Relaxed point defects in Zr2BN (Cmcm)

Each is one defect in a periodic cell, named by the atoms that it adds and removes. Nearby atoms may have rearranged, and its site needn't be the most stable one. Unless it was free, the lattice is the bulk crystal's, which may come from another functional.

Cu in place of one Zr atom (B18CuN18Zr35), relaxed in r2SCAN:
72
Lattice="0 0 9.6115 5.0504 -9.5551 0 20.2017 -19.1102 0" pbc="T T T"
N 21.927 -25.044 0.802
Zr 21.9 -22.806 0.802
B 18.535 -19.564 0.802
Zr 16.843 -17.721 0.802
N 13.433 -15.489 0.802
Zr 13.46 -13.251 0.802
Zr 10.104 -13.176 0.802
B 6.723 -10.007 0.802
B 10.104 -9.962 0.802
Cu 5.053 -8.591 0.801
Zr 8.417 -8.165 0.802
N 5.054 -5.815 0.802
N 20.205 -22.737 2.403
Zr 16.841 -20.492 2.405
Zr 20.205 -20.507 2.413
B 15.155 -18.667 2.401
B 18.516 -18.668 2.403
Zr 11.74 -15.401 2.369
Zr 15.155 -15.396 2.389
N 11.783 -13.196 2.409
Zr 8.418 -10.937 2.405
B 6.743 -9.114 2.403
Zr 3.418 -5.847 2.369
N 3.375 -3.641 2.409
N 21.889 -25.027 4.005
Zr 21.885 -22.825 4.01
B 18.531 -19.52 3.999
Zr 16.851 -17.708 3.992
N 13.471 -15.472 4.005
Zr 10.104 -13.251 4
Zr 13.475 -13.269 4.009
B 6.727 -9.965 3.998
B 10.104 -9.969 4.008
Zr 5.054 -8.17 3.998
Zr 8.407 -8.153 3.992
N 5.054 -5.925 3.98
N 20.205 -22.737 5.608
Zr 16.84 -20.488 5.608
Zr 20.205 -20.49 5.608
B 15.155 -18.662 5.608
B 18.535 -18.656 5.608
Zr 11.774 -15.397 5.608
Zr 15.154 -15.401 5.608
N 11.785 -13.177 5.608
Zr 8.419 -10.932 5.608
B 6.724 -9.101 5.608
Zr 3.384 -5.842 5.608
N 3.373 -3.622 5.608
N 21.889 -25.027 7.211
Zr 21.885 -22.825 7.206
B 18.531 -19.52 7.217
Zr 16.851 -17.708 7.224
N 13.471 -15.472 7.211
Zr 10.104 -13.251 7.216
Zr 13.475 -13.269 7.207
B 6.728 -9.965 7.218
B 10.104 -9.969 7.208
Zr 5.054 -8.17 7.217
Zr 8.407 -8.153 7.224
N 5.054 -5.925 7.236
N 20.205 -22.737 8.813
Zr 16.841 -20.492 8.811
Zr 20.205 -20.507 8.803
B 15.155 -18.667 8.815
B 18.516 -18.668 8.813
Zr 11.74 -15.401 8.847
Zr 15.155 -15.396 8.827
N 11.784 -13.196 8.807
Zr 8.418 -10.937 8.811
B 6.743 -9.114 8.813
Zr 3.418 -5.847 8.847
N 3.375 -3.641 8.807

Cu in place of one B atom (B17CuN18Zr36), relaxed in r2SCAN:
72
Lattice="0 0 9.6115 5.0504 -9.5551 0 20.2017 -19.1102 0" pbc="T T T"
N 21.883 -25.041 0.801
Zr 21.895 -22.827 0.801
B 18.511 -19.544 0.801
Zr 16.832 -17.715 0.801
N 13.47 -15.486 0.801
Zr 13.458 -13.272 0.801
Zr 10.101 -13.245 0.801
Cu 10.101 -10.245 0.801
B 6.741 -9.989 0.801
Zr 5.05 -8.169 0.801
Zr 8.42 -8.16 0.801
N 5.05 -5.927 0.801
N 20.202 -22.75 2.398
Zr 20.202 -20.508 2.402
B 18.527 -18.679 2.405
Zr 11.782 -15.404 2.397
Zr 15.151 -15.415 2.406
N 11.788 -13.189 2.409
B 6.725 -9.124 2.405
Zr 3.369 -5.849 2.397
N 3.363 -3.634 2.409
Zr 16.879 -20.515 2.489
B 15.151 -18.586 2.514
Zr 8.373 -10.96 2.489
N 21.89 -25.036 4.004
Zr 21.881 -22.833 4.009
B 18.539 -19.516 4.018
Zr 16.849 -17.715 4.02
N 13.463 -15.481 4.004
Zr 10.101 -13.282 4.006
Zr 13.472 -13.278 4.009
B 6.713 -9.961 4.018
B 10.101 -9.937 4.047
Zr 5.05 -8.152 4.004
Zr 8.403 -8.16 4.02
N 5.05 -5.92 4.002
N 20.202 -22.741 5.607
Zr 16.842 -20.489 5.607
Zr 20.202 -20.498 5.607
B 15.151 -18.662 5.607
B 18.537 -18.672 5.607
Zr 11.782 -15.398 5.607
Zr 15.151 -15.396 5.607
N 11.785 -13.184 5.607
Zr 8.41 -10.934 5.607
B 6.716 -9.117 5.607
Zr 3.369 -5.843 5.607
N 3.367 -3.628 5.607
N 21.89 -25.036 7.21
Zr 21.881 -22.833 7.204
B 18.539 -19.516 7.196
Zr 16.849 -17.715 7.193
N 13.463 -15.481 7.21
Zr 10.101 -13.282 7.207
Zr 13.472 -13.278 7.204
B 6.713 -9.961 7.196
B 10.101 -9.937 7.166
Zr 5.05 -8.152 7.21
Zr 8.403 -8.16 7.193
N 5.05 -5.92 7.211
Zr 16.879 -20.515 8.724
B 15.151 -18.586 8.7
Zr 8.373 -10.96 8.724
N 20.202 -22.75 8.815
Zr 20.202 -20.508 8.811
B 18.527 -18.679 8.809
Zr 11.782 -15.404 8.817
Zr 15.151 -15.415 8.807
N 11.788 -13.189 8.804
B 6.725 -9.124 8.809
Zr 3.369 -5.849 8.817
N 3.363 -3.634 8.804

Cu in place of one N atom (B18CuN17Zr36), relaxed in r2SCAN:
72
Lattice="0 0 9.6115 5.0504 -9.5551 0 20.2017 -19.1102 0" pbc="T T T"
N 21.843 -25.008 0.802
Zr 21.912 -22.769 0.802
B 18.482 -19.621 0.802
Zr 16.867 -17.727 0.802
N 13.517 -15.453 0.802
Zr 13.448 -13.214 0.802
Zr 10.104 -13.028 0.802
B 6.777 -10.066 0.802
B 10.104 -10.016 0.802
Zr 5.054 -8.392 0.802
Zr 8.392 -8.172 0.802
Cu 5.054 -6.013 0.802
N 20.205 -22.753 2.409
Zr 16.829 -20.492 2.42
Zr 20.205 -20.52 2.416
B 15.155 -18.669 2.401
B 18.506 -18.718 2.415
Zr 15.155 -15.388 2.4
N 11.818 -13.191 2.431
Zr 8.43 -10.937 2.42
B 6.753 -9.163 2.415
N 3.34 -3.636 2.431
Zr 11.883 -15.382 2.477
Zr 3.275 -5.827 2.477
N 21.856 -25.014 4.03
Zr 21.879 -22.782 4.024
B 18.519 -19.557 4.016
Zr 16.836 -17.729 4.011
N 13.503 -15.459 4.03
Zr 10.104 -13.243 3.987
Zr 13.48 -13.227 4.024
B 6.74 -10.002 4.017
B 10.104 -9.967 4.011
Zr 5.054 -8.164 3.96
Zr 8.423 -8.174 4.011
N 5.054 -5.897 4.047
N 20.205 -22.738 5.608
Zr 16.828 -20.49 5.608
Zr 20.205 -20.475 5.608
B 15.155 -18.669 5.608
B 18.526 -18.67 5.608
Zr 11.778 -15.395 5.608
Zr 15.155 -15.387 5.608
N 11.781 -13.192 5.608
Zr 8.431 -10.935 5.608
B 6.734 -9.115 5.608
Zr 3.38 -5.84 5.608
N 3.378 -3.637 5.608
N 21.856 -25.014 7.186
Zr 21.88 -22.782 7.192
B 18.519 -19.557 7.2
Zr 16.836 -17.729 7.205
N 13.503 -15.459 7.186
Zr 10.104 -13.243 7.229
Zr 13.48 -13.227 7.192
B 6.74 -10.002 7.199
B 10.104 -9.967 7.205
Zr 8.423 -8.174 7.205
N 5.054 -5.897 7.169
Zr 5.054 -8.164 7.256
Zr 11.883 -15.382 8.739
Zr 3.276 -5.827 8.739
N 20.205 -22.753 8.807
Zr 16.829 -20.493 8.796
Zr 20.205 -20.52 8.8
B 15.155 -18.669 8.815
B 18.506 -18.718 8.801
Zr 15.155 -15.388 8.816
N 11.818 -13.191 8.785
Zr 8.43 -10.937 8.796
B 6.753 -9.163 8.801
N 3.34 -3.636 8.785
